Relaxed structures: In(101) on VN(001) (rock salt structure)

The metal film is strained to fit the substrate, and the learned potential PET-MAD placed it. DFT then relaxed the substrate's upper half and the film's two nearest planes, with the rest of the film rigid.

The substrate's slab alone (32 N and 32 V atoms), relaxed in r2SCAN+rVV10:
64
Lattice="-5.788 0 0 -2.894 -11.576 0 0 0 28.1953" pbc="T T F"
N -5.777 -8.683 5.5
N -2.883 -8.683 5.5
N -5.777 -5.789 5.5
N -2.883 -5.789 5.5
N -5.777 -2.895 5.5
N -2.883 -2.895 5.5
N -5.777 -0.001 5.5
N -2.883 -0.001 5.5
V -7.221 -10.131 5.735
V -4.327 -10.131 5.735
V -7.221 -7.237 5.735
V -4.327 -7.237 5.735
V -4.327 -4.343 5.735
V -1.433 -4.343 5.735
V -4.327 -1.449 5.735
V -1.433 -1.449 5.735
N -7.235 -10.129 7.63
N -4.341 -10.129 7.63
V -5.788 -8.682 7.63
V -2.894 -8.682 7.63
N -7.235 -7.235 7.63
N -4.341 -7.235 7.63
V -5.788 -5.788 7.63
V -2.894 -5.788 7.63
N -4.341 -4.341 7.63
N -1.447 -4.341 7.63
V -5.788 -2.894 7.63
V -2.894 -2.894 7.63
N -4.341 -1.447 7.63
N -1.447 -1.447 7.63
V -2.894 0 7.63
V 0 0 7.63
N -3.011 -11.54 9.683
N -5.904 -8.715 9.684
N -2.842 -8.684 9.706
N -2.9 -5.88 9.697
N -5.756 -5.756 9.71
N -5.752 -2.933 9.708
N -2.904 -2.805 9.696
N -2.831 -0.018 9.707
V -7.259 -10.291 9.763
V -4.393 -9.983 9.782
V -4.394 -7.367 9.814
V -7.171 -7.192 9.843
V -4.162 -4.346 9.762
V -1.536 -4.335 9.802
V -1.38 -1.504 9.841
V -4.4 -1.318 9.806
V -5.8 -8.625 11.619
V -2.948 -8.634 11.621
V -5.841 -5.87 11.621
V -2.791 -5.786 11.622
V -2.792 -2.904 11.621
V -5.832 -2.819 11.621
V -5.773 -0.065 11.613
V -2.878 -0.036 11.623
N -4.295 -4.339 11.738
N -7.243 -10.157 11.792
N -4.349 -10.105 11.82
N -4.336 -7.192 11.89
N -1.38 -4.345 11.898
N -4.317 -1.482 11.873
N -7.256 -7.277 11.951
N -1.448 -1.419 11.951

The strained film alone (28 In atoms), relaxed in r2SCAN+rVV10:
28
Lattice="-5.788 0 0 -2.894 -11.576 0 0 0 28.1953" pbc="T T F"
In -5.477 -11.457 14.648
In -2.579 -9.813 14.578
In -5.477 -8.161 14.64
In -2.586 -6.494 14.628
In -5.477 -4.832 14.58
In -2.586 -3.185 14.637
In -5.483 -1.532 14.614
In -7.551 -11.452 17.276
In -4.656 -9.798 17.302
In -7.547 -8.162 17.276
In -4.655 -6.476 17.273
In -1.755 -4.85 17.294
In -4.657 -3.184 17.274
In -1.766 -1.539 17.3
In -3.656 -11.488 19.858
In -6.55 -9.834 19.858
In -3.656 -8.181 19.858
In -6.55 -6.527 19.858
In -3.656 -4.873 19.858
In -6.55 -3.219 19.858
In -3.656 -1.566 19.858
In -5.398 -11.488 22.558
In -2.504 -9.834 22.558
In -5.398 -8.181 22.558
In -2.504 -6.527 22.558
In -5.398 -4.873 22.558
In -2.504 -3.219 22.558
In -5.398 -1.566 22.558

The substrate's slab alone (32 N and 32 V atoms), relaxed in r2SCAN+rVV10:
64
Lattice="-5.788 0 0 -2.894 -11.576 0 0 0 28.1953" pbc="T T F"
N -5.777 -8.683 5.5
N -2.883 -8.683 5.5
N -5.777 -5.789 5.5
N -2.883 -5.789 5.5
N -5.777 -2.895 5.5
N -2.883 -2.895 5.5
N -5.777 -0.001 5.5
N -2.883 -0.001 5.5
V -7.221 -10.131 5.735
V -4.327 -10.131 5.735
V -7.221 -7.237 5.735
V -4.327 -7.237 5.735
V -4.327 -4.343 5.735
V -1.433 -4.343 5.735
V -4.327 -1.449 5.735
V -1.433 -1.449 5.735
N -7.235 -10.129 7.63
N -4.341 -10.129 7.63
V -5.788 -8.682 7.63
V -2.894 -8.682 7.63
N -7.235 -7.235 7.63
N -4.341 -7.235 7.63
V -5.788 -5.788 7.63
V -2.894 -5.788 7.63
N -4.341 -4.341 7.63
N -1.447 -4.341 7.63
V -5.788 -2.894 7.63
V -2.894 -2.894 7.63
N -4.341 -1.447 7.63
N -1.447 -1.447 7.63
V -2.894 0 7.63
V 0 0 7.63
N -5.789 -8.688 9.712
N -2.893 -8.687 9.711
N -5.786 -5.794 9.711
N -2.895 -5.795 9.712
N -5.789 -2.9 9.712
N -2.892 -2.901 9.711
N -5.788 -0.007 9.712
N -2.893 -0.005 9.711
V -7.235 -10.137 9.806
V -4.34 -10.135 9.802
V -7.234 -7.241 9.802
V -4.342 -7.245 9.803
V -1.446 -4.352 9.802
V -4.341 -4.348 9.804
V -4.34 -1.457 9.803
V -1.447 -1.455 9.807
V -8.672 -11.568 11.635
V -5.776 -11.566 11.635
V -5.78 -8.677 11.635
V -2.876 -8.672 11.634
V -5.769 -5.776 11.634
V -2.888 -5.779 11.635
V -5.781 -2.882 11.635
V -2.88 -2.882 11.635
N -7.226 -10.124 11.885
N -4.33 -10.124 11.883
N -7.224 -7.229 11.882
N -4.331 -7.23 11.882
N -4.331 -4.333 11.884
N -1.437 -4.335 11.882
N -4.331 -1.441 11.884
N -1.439 -1.44 11.886

The strained film alone (28 In atoms), relaxed in r2SCAN+rVV10:
28
Lattice="-5.788 0 0 -2.894 -11.576 0 0 0 28.1953" pbc="T T F"
In -4.53 -11.505 14.198
In -7.424 -9.851 14.198
In -4.53 -8.198 14.198
In -1.636 -6.544 14.198
In -4.53 -4.89 14.198
In -1.636 -3.236 14.198
In -4.53 -1.583 14.198
In -6.433 -11.495 16.872
In -3.539 -9.841 16.872
In -6.433 -8.187 16.872
In -3.539 -6.534 16.872
In -6.433 -4.88 16.872
In -3.539 -3.226 16.872
In -0.645 -1.572 16.872
In -8.184 -11.508 19.469
In -5.29 -9.854 19.469
In -2.396 -8.2 19.469
In -5.29 -6.547 19.469
In -2.396 -4.893 19.469
In -5.29 -3.239 19.469
In -2.396 -1.586 19.469
In -4.137 -11.508 22.169
In -7.032 -9.854 22.169
In -4.138 -8.2 22.169
In -7.032 -6.547 22.169
In -4.138 -4.893 22.169
In -1.243 -3.239 22.169
In -4.138 -1.586 22.169
